Relaxed structures: P63/mmc Ti(0001) on R-3m CsICl2(01-12)

19 cells of Ti(0001) on 4 of CsICl2(01-12), with [8-1-70] along [2-1-10]; the film is strained by −1.6% and −2.3% in the plane and +1.2% along its normal. The learned potential PET-MAD placed the film on the substrate, for up to three pairs of terminations. DFT then relaxed up to 6 Å on each side of the interface, with the rest of the substrate held and the rest of the film rigid, and the same atoms of each slab alone.

The interface (Cl40Cs20I20Ti95), relaxed in r2SCAN+rVV10:
175
Lattice="0 12.4725 0 -10.8871 -6.2363 0 0 0 44.8" pbc="T T F"
Cl -9.669 -3.122 6.787
Cl -9.669 3.114 6.787
Cl -4.225 3.114 6.787
Cl -4.225 9.35 6.787
I -6.113 -3.116 8.452
I -6.113 3.12 8.452
I -0.669 3.12 8.452
I -0.669 9.356 8.452
Cs -8.837 0.006 8.62
Cs -3.393 0.006 8.62
Cs -8.837 6.242 8.62
Cs -3.393 6.242 8.62
Cl -8.033 -3.114 10.203
Cl -8.033 3.122 10.203
Cl -2.59 3.122 10.203
Cl -2.59 9.359 10.203
Cl -6.081 0.005 10.915
Cl -0.637 0.005 10.915
Cl -6.081 6.242 10.915
Cl -0.637 6.242 10.915
Cs -10.717 -3.118 12.616
I -7.995 0 12.616
I -2.551 0 12.616
Cs -10.717 3.118 12.616
Cs -5.273 3.118 12.616
I -7.995 6.236 12.616
I -2.551 6.236 12.616
Cs -5.273 9.354 12.616
Cl -9.909 0 14.304
Cl -4.465 0 14.304
Cl -9.909 6.236 14.304
Cl -4.465 6.236 14.304
Cl -7.952 -3.118 14.979
Cl -7.952 3.118 14.979
Cl -2.509 3.118 14.979
Cl -2.509 9.354 14.979
I -9.866 -3.118 16.667
Cs -7.144 0 16.667
Cs -1.701 0 16.667
I -9.866 3.118 16.667
I -4.423 3.118 16.667
Cs -7.144 6.236 16.667
Cs -1.701 6.236 16.667
I -4.423 9.354 16.667
Cl -6.337 -3.118 18.354
Cl -6.337 3.118 18.354
Cl -0.893 3.118 18.354
Cl -0.893 9.354 18.354
Cl -9.824 0 19.029
Cl -4.38 0 19.029
Cl -9.824 6.236 19.029
Cl -4.38 6.236 19.029
Cs -9.016 -3.118 20.717
I -6.294 0 20.717
I -0.85 0 20.717
Cs -9.016 3.118 20.717
Cs -3.572 3.118 20.717
I -6.294 6.236 20.717
I -0.85 6.236 20.717
Cs -3.572 9.354 20.717
Cl -8.239 -0.066 22.392
Cl -8.187 6.148 22.409
Cl -2.793 6.335 22.389
Cl -2.737 0.03 22.454
Cl -0.539 3.433 23.276
Cl -5.907 2.8 23.426
Cl -5.828 8.992 23.362
Cl -0.176 9.695 23.668
Cs -10.718 -5.735 24.309
Cs -5.497 -0.436 24.294
Cs -0.053 6.516 24.322
Cs -5.408 5.866 24.405
I -8.799 2.719 26.523
I -2.843 8.138 26.617
I -9.437 -2.365 26.667
I -4.476 2.255 26.669
Cl -1.243 11.342 26.831
Cl -5.906 -2.904 26.912
Cl -2.032 4.746 26.932
Cl -7.769 6.333 27.067
Ti -6.771 1.325 28.424
Ti -7.546 -3.763 28.56
Ti -10.816 3.991 28.619
Ti -2.787 10.526 28.587
Ti -1.201 0.402 28.744
Ti -2.319 3.052 28.714
Ti -0.415 5.349 28.718
Ti -3.373 5.873 28.704
Ti -4.702 8.373 28.721
Ti -7.867 3.953 28.811
Ti -10.406 -3.651 28.935
Ti -5.769 -1.384 28.852
Ti -8.457 -0.967 28.905
Ti -3.982 0.651 28.897
Ti -9.649 1.414 28.89
Ti -6.164 6.161 28.904
Ti -9.315 6.479 28.932
Ti -5.235 3.621 28.953
Ti -1.478 8.082 29.006
Ti -8.765 -2.81 30.939
Ti -8.058 2.14 30.922
Ti -1.325 11.186 30.906
Ti -5.982 -3.163 30.966
Ti -2.445 1.484 31.038
Ti -5.309 1.782 30.964
Ti -0.785 3.76 31.006
Ti -3.576 4.132 30.977
Ti -9.352 4.729 31.041
Ti -1.823 6.318 30.996
Ti -7.651 7.111 30.963
Ti -3.082 8.993 31.003
Ti -4.11 -0.923 31.071
Ti -6.988 -0.384 31.061
Ti -9.946 -0.188 31.099
Ti -4.653 6.712 31.083
Ti -10.558 -5.163 31.209
Ti -6.507 4.506 31.184
Ti -0.046 8.718 31.174
Ti -7.412 -3.767 33.422
Ti -10.277 -3.439 33.422
Ti -5.693 -1.47 33.422
Ti -8.558 -1.141 33.422
Ti -1.109 0.5 33.422
Ti -3.974 0.828 33.422
Ti -6.839 1.156 33.422
Ti -9.704 1.484 33.422
Ti -2.255 3.126 33.422
Ti -5.12 3.454 33.422
Ti -7.985 3.782 33.422
Ti -10.85 4.11 33.422
Ti -0.536 5.423 33.422
Ti -3.401 5.751 33.422
Ti -6.266 6.08 33.422
Ti -9.131 6.408 33.422
Ti -1.682 8.049 33.422
Ti -4.547 8.377 33.422
Ti -2.828 10.675 33.422
Ti -10.471 -5.094 35.808
Ti -5.887 -3.124 35.808
Ti -8.752 -2.796 35.808
Ti -4.168 -0.827 35.808
Ti -7.033 -0.499 35.808
Ti -9.899 -0.171 35.808
Ti -2.45 1.471 35.808
Ti -5.314 1.799 35.808
Ti -8.18 2.127 35.808
Ti -0.731 3.768 35.808
Ti -3.595 4.096 35.808
Ti -6.46 4.425 35.808
Ti -9.325 4.753 35.808
Ti -1.876 6.394 35.808
Ti -4.742 6.722 35.808
Ti -7.606 7.051 35.808
Ti -0.157 8.692 35.808
Ti -3.022 9.02 35.808
Ti -1.304 11.317 35.808
Ti -7.406 -3.769 38.006
Ti -10.271 -3.441 38.006
Ti -5.686 -1.472 38.006
Ti -8.552 -1.144 38.006
Ti -1.103 0.498 38.006
Ti -3.967 0.826 38.006
Ti -6.832 1.154 38.006
Ti -9.698 1.482 38.006
Ti -2.248 3.123 38.006
Ti -5.114 3.452 38.006
Ti -7.979 3.78 38.006
Ti -10.844 4.108 38.006
Ti -0.529 5.421 38.006
Ti -3.394 5.749 38.006
Ti -6.259 6.077 38.006
Ti -9.125 6.406 38.006
Ti -1.675 8.047 38.006
Ti -4.54 8.375 38.006
Ti -2.821 10.672 38.006

The strained slab of P63/mmc Ti(0001) alone (Ti95), relaxed in r2SCAN+rVV10:
95
Lattice="0 12.4725 0 -10.8871 -6.2363 0 0 0 22.4" pbc="T T F"
Ti -7.422 -3.791 6.614
Ti -10.287 -3.465 6.617
Ti -5.704 -1.495 6.616
Ti -8.569 -1.167 6.616
Ti -1.119 0.474 6.615
Ti -3.985 0.803 6.617
Ti -6.851 1.131 6.615
Ti -9.715 1.459 6.616
Ti -2.266 3.1 6.615
Ti -5.131 3.429 6.616
Ti -7.996 3.756 6.616
Ti -10.861 4.085 6.616
Ti -0.547 5.398 6.614
Ti -3.412 5.725 6.614
Ti -6.276 6.054 6.616
Ti -9.143 6.382 6.616
Ti -1.692 8.024 6.615
Ti -4.557 8.351 6.617
Ti -2.838 10.65 6.615
Ti -10.479 -5.126 8.802
Ti -5.894 -3.157 8.801
Ti -8.758 -2.829 8.801
Ti -4.175 -0.859 8.801
Ti -7.04 -0.531 8.8
Ti -9.906 -0.203 8.8
Ti -2.456 1.439 8.8
Ti -5.322 1.767 8.8
Ti -8.187 2.095 8.801
Ti -0.737 3.737 8.8
Ti -3.602 4.064 8.8
Ti -6.468 4.393 8.8
Ti -9.332 4.72 8.801
Ti -1.884 6.362 8.8
Ti -4.747 6.689 8.801
Ti -7.613 7.019 8.8
Ti -0.164 8.66 8.801
Ti -3.029 8.989 8.8
Ti -1.31 11.286 8.801
Ti -7.417 -3.792 11.2
Ti -10.282 -3.464 11.2
Ti -5.698 -1.495 11.2
Ti -8.563 -1.167 11.2
Ti -1.114 0.474 11.2
Ti -3.979 0.803 11.2
Ti -6.844 1.131 11.2
Ti -9.709 1.459 11.2
Ti -2.26 3.1 11.2
Ti -5.125 3.429 11.2
Ti -7.99 3.757 11.2
Ti -10.855 4.085 11.2
Ti -0.541 5.398 11.2
Ti -3.406 5.726 11.2
Ti -6.271 6.054 11.2
Ti -9.136 6.383 11.2
Ti -1.687 8.024 11.2
Ti -4.552 8.352 11.2
Ti -2.833 10.649 11.2
Ti -10.476 -5.119 13.586
Ti -5.893 -3.15 13.586
Ti -8.758 -2.821 13.586
Ti -4.173 -0.852 13.586
Ti -7.038 -0.524 13.586
Ti -9.903 -0.196 13.586
Ti -2.454 1.445 13.586
Ti -5.319 1.774 13.586
Ti -8.184 2.102 13.586
Ti -0.735 3.743 13.586
Ti -3.6 4.071 13.586
Ti -6.465 4.399 13.586
Ti -9.331 4.728 13.586
Ti -1.881 6.369 13.586
Ti -4.747 6.697 13.586
Ti -7.611 7.025 13.586
Ti -0.163 8.666 13.586
Ti -3.027 8.995 13.586
Ti -1.308 11.292 13.586
Ti -7.411 -3.795 15.783
Ti -10.276 -3.466 15.783
Ti -5.691 -1.497 15.783
Ti -8.557 -1.169 15.783
Ti -1.107 0.472 15.783
Ti -3.973 0.8 15.783
Ti -6.837 1.129 15.783
Ti -9.703 1.457 15.783
Ti -2.253 3.098 15.783
Ti -5.119 3.426 15.783
Ti -7.984 3.754 15.783
Ti -10.849 4.083 15.783
Ti -0.534 5.396 15.783
Ti -3.399 5.724 15.783
Ti -6.264 6.052 15.783
Ti -9.13 6.38 15.783
Ti -1.681 8.021 15.783
Ti -4.545 8.35 15.783
Ti -2.826 10.647 15.783
